Relaxed structures from a DFT study of gaseous Cu(acac); name: (acetylacetonato)copper

They can include metastable forms and fragments. An ion may have rearranged or come apart. Learned potentials proposed many of the starting structures.

The cation of Cu(acac) (5 C, 1 Cu, 7 H and 2 O atoms, charge +1, doublet), relaxed in ωB97X-D3(BJ):
15
pbc="F F F"
Cu 2.432 -1.208 -0.208
C -1.143 -1.536 1.71
C -0.076 -1.004 0.802
O 1.023 -1.688 0.815
C -0.291 0.142 0.023
C 0.639 0.722 -0.853
C 0.303 1.953 -1.638
O 1.834 0.27 -1.06
H -2.059 -0.937 1.657
H -0.761 -1.542 2.743
H -1.361 -2.58 1.434
H -1.264 0.624 0.105
H 1.017 2.749 -1.376
H -0.72 2.294 -1.444
H 0.429 1.739 -2.711

The anion of Cu(acac) (5 C, 1 Cu, 7 H and 2 O atoms, charge -1, doublet), relaxed in ωB97X-D3(BJ):
15
pbc="F F F"
Cu 3.098 -0.02 0.008
C -0.513 1.611 -1.922
C 0.373 0.81 -0.969
O 1.608 0.948 -1.137
C -0.276 0.001 -0.001
C 0.361 -0.814 0.969
C -0.535 -1.605 1.92
O 1.595 -0.965 1.141
H -0.268 2.68 -1.822
H -1.589 1.466 -1.738
H -0.278 1.316 -2.957
H -1.368 0.007 -0.003
H -0.299 -1.311 2.956
H -1.608 -1.448 1.734
H -0.301 -2.676 1.821
